Relaxed point defects in CdMg4Te5 (I-4)

Each is one defect in a periodic cell, named by the atoms that it adds and removes. Nearby atoms may have rearranged, and its site needn't be the most stable one. Unless it was free, the lattice is the bulk crystal's, which may come from another functional.

Cd in place of one Te atom (Cd6Mg20Te24, charge -2), relaxed in r2SCAN:
50
Lattice="0 10.249 0 -10.249 0 0 -5.1245 5.1245 16.2072" pbc="T T T"
Mg -2.168 4.093 0.025
Mg -4.14 8.328 0.104
Mg -6.91 2.235 0.336
Te -4.225 2.933 1.546
Te -1.921 9.307 1.488
Te -10.341 5.195 1.581
Te -6.161 7.107 1.658
Cd -8.318 10.869 2.123
Mg -8.644 3.278 2.842
Mg -2.975 0.997 3.148
Cd -5.033 5.028 3.232
Mg -1.015 7.294 3.155
Mg -7.132 8.988 3.53
Te -11.055 2.11 4.6
Te -2.966 6.147 4.862
Te -4.951 10.175 4.911
Te -7.084 4.129 5.028
Te -9.265 7.977 5.033
Mg -12.193 3.998 6.333
Cd -10.243 10.296 6.348
Mg -6.081 12.215 6.448
Mg -4.007 8.135 6.519
Mg -8.21 6.039 6.659
Te -4.026 3.055 8.039
Te -6.121 7.179 8.123
Te -12.27 9.243 8.14
Te -8.158 11.262 8.091
Te -10.319 5.038 8.167
Mg -11.32 7.153 9.724
Mg -7.226 9.182 9.712
Mg -3.084 11.291 9.725
Mg -9.216 13.267 9.73
Cd -5.121 5.073 9.774
Te -9.275 8.159 11.318
Te -5.193 10.272 11.254
Te -11.292 12.34 11.323
Te -7.281 4.113 11.406
Te -13.328 6.181 11.411
Mg -6.247 12.25 12.944
Mg -4.239 8.255 12.951
Cd -10.299 10.252 13.002
Mg -12.302 14.343 13.034
Mg -8.417 6.134 13.088
Te -14.403 13.217 14.404
Te -6.332 7.286 14.47
Te -12.455 9.291 14.546
Te -8.273 11.351 14.652
Te -10.477 5.252 14.788
Cd -14.717 5.484 15.945
Mg -13.407 11.352 16.201

One interstitial Mg atom (Cd10Mg41Te50, charge +2), relaxed in r2SCAN:
101
Lattice="-10.249 -10.249 -6.4829 -15.3736 5.1245 -3.2414 10.249 0 -12.9657" pbc="T T T"
Te -13.272 -4.074 -21.035
Mg -6.141 -8.183 -19.453
Mg -12.3 -6.168 -19.458
Mg -8.193 -4.133 -19.454
Te -4.071 -7.209 -17.856
Te -6.141 -3.089 -17.881
Te -10.228 -5.18 -17.849
Te -12.295 -1.03 -17.773
Te -8.204 1.027 -17.776
Mg 0.946 -7.202 -16.274
Mg -3.068 -9.198 -16.186
Mg -9.22 -7.218 -16.205
Cd -15.398 -5.147 -16.205
Cd -5.1 -5.149 -16.203
Mg -11.333 -3.275 -16.21
Mg -1.053 -3.077 -16.229
Mg -6.981 -1.087 -16.204
Mg -10.248 -0.002 -16.21
Mg -3.055 1.024 -16.213
Te -1.025 -8.158 -14.587
Te -17.459 -6.161 -14.554
Te -7.207 -6.164 -14.583
Te -3.049 -4.087 -14.564
Te -9.225 -2.047 -14.638
Te 1.01 -2.043 -14.642
Te -5.081 0.012 -14.559
Te -1.034 2.081 -14.621
Te -13.33 -4.11 -14.53
Te -7.154 4.117 -14.533
Mg -6.161 -8.21 -12.973
Mg -12.292 -6.182 -12.953
Mg -2.08 -6.147 -12.956
Mg -18.474 -4.099 -12.964
Mg 1.854 -4.04 -12.963
Mg -14.386 -2.06 -12.959
Mg -4.077 -2.057 -12.957
Mg 6.215 -1.856 -12.965
Cd -0.03 0.017 -12.962
Mg -6.116 2.056 -12.961
Mg -8.164 -4.183 -12.903
Cd -10.254 -0.003 -12.733
Te -14.337 -7.207 -11.372
Te -4.107 -7.206 -11.376
Te -20.51 -5.136 -11.354
Te -10.258 -5.115 -11.359
Te -16.429 -3.062 -11.365
Te 4.097 -3.08 -11.4
Te -6.168 -3.03 -11.383
Te -4.073 3.049 -11.359
Te -8.176 -9.216 -11.325
Te -0.044 -5.138 -11.315
Te -12.381 -1.063 -11.281
Te -2.076 -1.039 -11.313
Te 2.09 1.012 -11.343
Te -8.128 1.068 -11.286
Mg -21.537 -3.09 -9.774
Mg -17.413 -1.018 -9.753
Mg -9.222 -7.167 -9.744
Cd -15.366 -5.135 -9.727
Cd -5.137 -5.129 -9.742
Mg -11.27 -3.104 -9.704
Mg -1.05 -3.07 -9.712
Mg -7.156 -1.036 -9.695
Mg 3.048 -0.954 -9.65
Mg -13.351 1.036 -9.686
Mg -3.076 1.02 -9.712
Mg -9.241 3.099 -9.696
Te -19.443 -2.127 -8.165
Te -11.278 -8.161 -8.132
Te -17.451 -6.173 -8.093
Te -7.207 -6.158 -8.096
Te -13.294 -4.103 -8.079
Te -3.07 -4.09 -8.087
Te -9.215 -2.072 -8.135
Te 1.038 -2.096 -8.131
Te -15.398 -0.017 -8.092
Te -5.123 0.007 -8.108
Te 5.139 -0.003 -8.11
Te -11.304 2.076 -8.126
Te -1.033 2.059 -8.123
Cd -10.225 -10.21 -6.492
Mg -12.282 -6.152 -6.476
Mg -8.224 -4.107 -6.513
Mg -14.326 -2.056 -6.504
Mg -4.089 -2.03 -6.517
Cd -10.256 0.001 -6.49
Cd 0.009 -0.008 -6.479
Mg -6.146 2.046 -6.493
Mg -16.32 2.087 -6.546
Mg -12.305 4.1 -6.481
Te -10.237 -5.113 -4.856
Te -6.193 -2.997 -4.924
Te -8.179 1.046 -4.858
Te -14.347 3.05 -4.865
Te -12.333 -1.037 -4.848
Te -2.087 -1.045 -4.837
Cd -5.13 -5.122 -3.475
Mg -3.057 1.044 -3.25
Mg -9.226 3.081 -3.261
Mg -7.189 -0.989 -3.249
Te -5.132 0.035 -1.655

One interstitial Cd atom (Cd11Mg40Te50, charge +2), relaxed in r2SCAN:
101
Lattice="-10.249 -10.249 -6.4829 -15.3736 5.1245 -3.2414 10.249 0 -12.9657" pbc="T T T"
Te -13.296 -4.07 -21.061
Mg -12.422 -6.215 -19.57
Mg -8.197 -4.092 -19.627
Mg -6.145 -8.226 -19.478
Te -4.069 -7.247 -17.882
Te -6.145 -3.034 -17.872
Te -10.247 -5.133 -17.841
Te -12.341 -1.019 -17.829
Te -8.196 1.067 -17.833
Mg -3.055 -9.242 -16.193
Mg -9.276 -7.332 -16.208
Mg 1.007 -7.169 -16.223
Cd -4.927 -5.191 -16.205
Cd -15.398 -5.119 -16.208
Cd -8.161 -4.104 -16.204
Mg -0.993 -3.087 -16.229
Mg -11.412 -3.033 -16.206
Mg -7.135 -0.872 -16.201
Mg -3.074 1.03 -16.221
Te -1.036 -8.168 -14.611
Te -17.447 -6.16 -14.554
Te 1.048 -2.083 -14.62
Te -9.227 -2.048 -14.582
Te -5.096 0.011 -14.572
Te -1.017 2.06 -14.625
Te -7.196 4.081 -14.561
Te -7.196 -6.187 -14.544
Te -13.325 -4.097 -14.541
Te -3.003 -4.065 -14.53
Mg 2.02 -4.102 -12.966
Mg -14.376 -2.038 -12.97
Mg -4.088 -2.03 -12.952
Mg 6.158 -2.022 -12.972
Cd -0.007 -0.031 -12.98
Mg -6.137 2.06 -12.974
Mg -6.067 -8.341 -12.851
Mg -12.315 -6.155 -12.949
Mg -2.013 -6.16 -12.947
Mg -18.449 -4.107 -12.949
Mg -8.214 -4.097 -12.799
Cd -10.362 0.223 -12.769
Te -14.337 -7.216 -11.368
Te -4.064 -7.184 -11.356
Te -20.497 -5.128 -11.351
Te -16.417 -3.043 -11.365
Te 4.079 -3.038 -11.393
Te 2.091 1.007 -11.351
Te -4.08 3.051 -11.353
Te -8.185 -9.21 -11.312
Te -10.281 -5.145 -11.322
Te 0.006 -5.119 -11.337
Te -6.135 -3.039 -11.35
Te -12.355 -1.061 -11.291
Te -2.068 -1.038 -11.319
Te -8.134 1.044 -11.298
Cd -15.368 -5.128 -9.76
Mg -21.529 -3.085 -9.763
Mg -9.227 -7.178 -9.703
Cd -5.115 -5.126 -9.693
Mg -11.262 -3.088 -9.701
Mg -1.016 -3.075 -9.728
Mg -17.42 -1.008 -9.748
Mg -7.159 -1.033 -9.686
Mg 3.077 -1.027 -9.709
Mg -13.34 1.048 -9.706
Mg -3.087 1.007 -9.722
Mg -9.218 3.086 -9.699
Te -19.481 -2.042 -8.163
Te -11.293 -8.185 -8.126
Te -17.436 -6.194 -8.11
Te -7.204 -6.159 -8.085
Te -13.304 -4.111 -8.082
Te -3.039 -4.068 -8.086
Te -9.21 -2.08 -8.124
Te 1.043 -2.073 -8.129
Te -15.397 0.012 -8.105
Te -5.121 0.005 -8.105
Te 5.135 -0.011 -8.113
Te -11.291 2.078 -8.127
Te -1.068 2.064 -8.102
Mg -14.205 -1.967 -6.604
Mg -12.263 -6.158 -6.484
Mg -8.205 -4.103 -6.482
Mg -4.101 -2.038 -6.492
Cd -10.232 0.008 -6.493
Cd -0.003 -0.021 -6.471
Mg -6.147 2.04 -6.49
Mg -16.396 2.07 -6.49
Mg -12.291 4.093 -6.468
Te -10.244 -5.13 -4.869
Te -6.17 -3.037 -4.904
Te -14.336 3.045 -4.886
Te -12.312 -1.04 -4.831
Te -2.083 -1.037 -4.84
Te -8.166 1.032 -4.847
Cd -5.148 -5.1 -3.269
Mg -9.223 3.072 -3.281
Mg -7.166 -1.024 -3.248
Mg -3.081 1.017 -3.236
Te -5.125 -0.009 -1.628
Cd -0.008 -0.01 -0.01
